Relaxed structures: Im-3m Li(110) on Im-3m Cr(110)

9 cells of Li(110) on 6 of Cr(110), with [1-11] along [2-21]; the film is strained by −1.9% and −1.9% in the plane and +1.2% along its normal. The learned potential PET-MAD placed the film on the substrate, for up to three pairs of terminations. DFT then relaxed up to 6 Å on each side of the interface, with the rest of the substrate held and the rest of the film rigid, and the same atoms of each slab alone.

The interface (Cr72Li45), relaxed in r2SCAN+rVV10:
117
Lattice="2.9508 8.346 0 -8.8523 0 0 0 0 35.84" pbc="T T F"
Cr -7.377 0 6.586
Cr -4.426 0 6.586
Cr -1.475 0 6.586
Cr -5.902 2.087 6.586
Cr -2.951 2.087 6.586
Cr 0 2.087 6.586
Cr -4.426 4.173 6.586
Cr -1.475 4.173 6.586
Cr 1.475 4.173 6.586
Cr -5.902 6.26 6.586
Cr -2.951 6.26 6.586
Cr 0 6.26 6.586
Cr -5.902 0 8.673
Cr -2.951 0 8.673
Cr 0 0 8.673
Cr -7.377 2.087 8.673
Cr -4.426 2.087 8.673
Cr -1.475 2.087 8.673
Cr -5.902 4.173 8.673
Cr -2.951 4.173 8.673
Cr 0 4.173 8.673
Cr -4.426 6.26 8.673
Cr -1.475 6.26 8.673
Cr 1.475 6.26 8.673
Cr -7.377 0 10.759
Cr -4.426 0 10.759
Cr -1.475 0 10.759
Cr -5.902 2.087 10.759
Cr -2.951 2.087 10.759
Cr 0 2.087 10.759
Cr -4.426 4.173 10.759
Cr -1.475 4.173 10.759
Cr 1.475 4.173 10.759
Cr -5.902 6.26 10.759
Cr -2.951 6.26 10.759
Cr 0 6.26 10.759
Cr -5.902 0.001 12.848
Cr -2.952 0.001 12.848
Cr -0.001 0.002 12.847
Cr -7.377 2.087 12.848
Cr -4.426 2.087 12.848
Cr -1.475 2.087 12.849
Cr -5.9 4.173 12.847
Cr -2.949 4.172 12.847
Cr 0.001 4.173 12.848
Cr -4.426 6.26 12.846
Cr -1.475 6.26 12.846
Cr 1.475 6.261 12.846
Cr -5.901 2.087 14.94
Cr -2.95 2.087 14.943
Cr 0 2.088 14.943
Cr -7.371 4.18 14.937
Cr -4.42 4.178 14.936
Cr -1.47 4.179 14.939
Cr -5.901 6.261 14.934
Cr -2.949 6.259 14.934
Cr 0.001 6.261 14.936
Cr -4.431 8.343 14.937
Cr -1.479 8.34 14.939
Cr 1.472 8.343 14.941
Cr -7.374 2.093 17.024
Cr -4.426 2.083 17.025
Cr -1.473 2.091 17.035
Cr -5.877 4.196 17.036
Cr -2.929 4.194 17.045
Cr 0.024 4.197 17.043
Cr -4.424 6.26 17.029
Cr -1.474 6.26 17.046
Cr 1.478 6.259 17.042
Cr -2.971 8.324 17.038
Cr -0.018 8.326 17.047
Cr 2.933 8.328 17.047
Li -4.616 0.54 19.385
Li -1.661 0.645 19.425
Li -7.527 0.676 19.393
Li -4.253 3.519 19.397
Li -1.268 3.631 19.421
Li -7.176 3.66 19.385
Li -2.98 6.23 19.371
Li -5.87 6.329 19.368
Li 0.015 6.302 19.411
Li -5.878 2.164 21.941
Li -0.194 1.442 21.989
Li -2.685 2.941 22.011
Li -4.91 4.962 21.997
Li -1.679 5.734 22.008
Li 1.747 6.992 22.006
Li -3.889 7.712 22.01
Li -3.617 0.154 22.06
Li 0.735 4.231 22.055
Li -1.945 0.822 24.421
Li -7.519 1.749 24.421
Li -4.24 2.676 24.421
Li -0.962 3.604 24.421
Li -6.535 4.531 24.421
Li -3.257 5.458 24.421
Li 0.022 6.386 24.421
Li -5.552 7.313 24.421
Li -2.273 8.24 24.421
Li -3.58 0.349 26.855
Li -0.301 1.276 26.855
Li -5.875 2.203 26.855
Li -2.596 3.131 26.855
Li 0.682 4.058 26.855
Li -4.891 4.985 26.855
Li -1.613 5.913 26.855
Li 1.666 6.84 26.855
Li -3.908 7.767 26.855
Li -1.943 0.823 29.234
Li -7.517 1.751 29.234
Li -4.238 2.678 29.234
Li -0.96 3.605 29.234
Li -6.533 4.533 29.234
Li -3.255 5.46 29.234
Li 0.024 6.387 29.234
Li -5.55 7.315 29.234
Li -2.271 8.242 29.234

The strained slab of Im-3m Li(110) alone (Li45), relaxed in r2SCAN+rVV10:
45
Lattice="2.9508 8.346 0 -8.8523 0 0 0 0 23.04" pbc="T T F"
Li -1.95 0.831 6.709
Li -7.524 1.759 6.709
Li -4.245 2.686 6.709
Li -0.967 3.613 6.709
Li -6.54 4.541 6.709
Li -3.262 5.468 6.709
Li 0.017 6.395 6.709
Li -5.557 7.323 6.709
Li -2.278 8.25 6.709
Li -3.588 0.359 9.087
Li -0.309 1.287 9.087
Li -5.883 2.214 9.087
Li -2.604 3.141 9.087
Li 0.674 4.069 9.087
Li -4.899 4.996 9.087
Li -1.621 5.923 9.087
Li 1.658 6.851 9.087
Li -3.916 7.778 9.087
Li -1.952 0.828 11.517
Li -7.526 1.755 11.517
Li -4.247 2.683 11.517
Li -0.968 3.61 11.517
Li -6.542 4.537 11.517
Li -3.263 5.465 11.517
Li 0.015 6.392 11.517
Li -5.558 7.319 11.517
Li -2.28 8.247 11.517
Li -3.587 0.355 13.951
Li -0.308 1.282 13.951
Li -5.882 2.21 13.951
Li -2.603 3.137 13.951
Li 0.676 4.064 13.951
Li -4.898 4.992 13.951
Li -1.619 5.919 13.951
Li 1.659 6.846 13.951
Li -3.914 7.774 13.951
Li -1.95 0.83 16.331
Li -7.524 1.757 16.331
Li -4.245 2.684 16.331
Li -0.966 3.612 16.331
Li -6.54 4.539 16.331
Li -3.261 5.466 16.331
Li 0.017 6.394 16.331
Li -5.556 7.321 16.331
Li -2.278 8.248 16.331
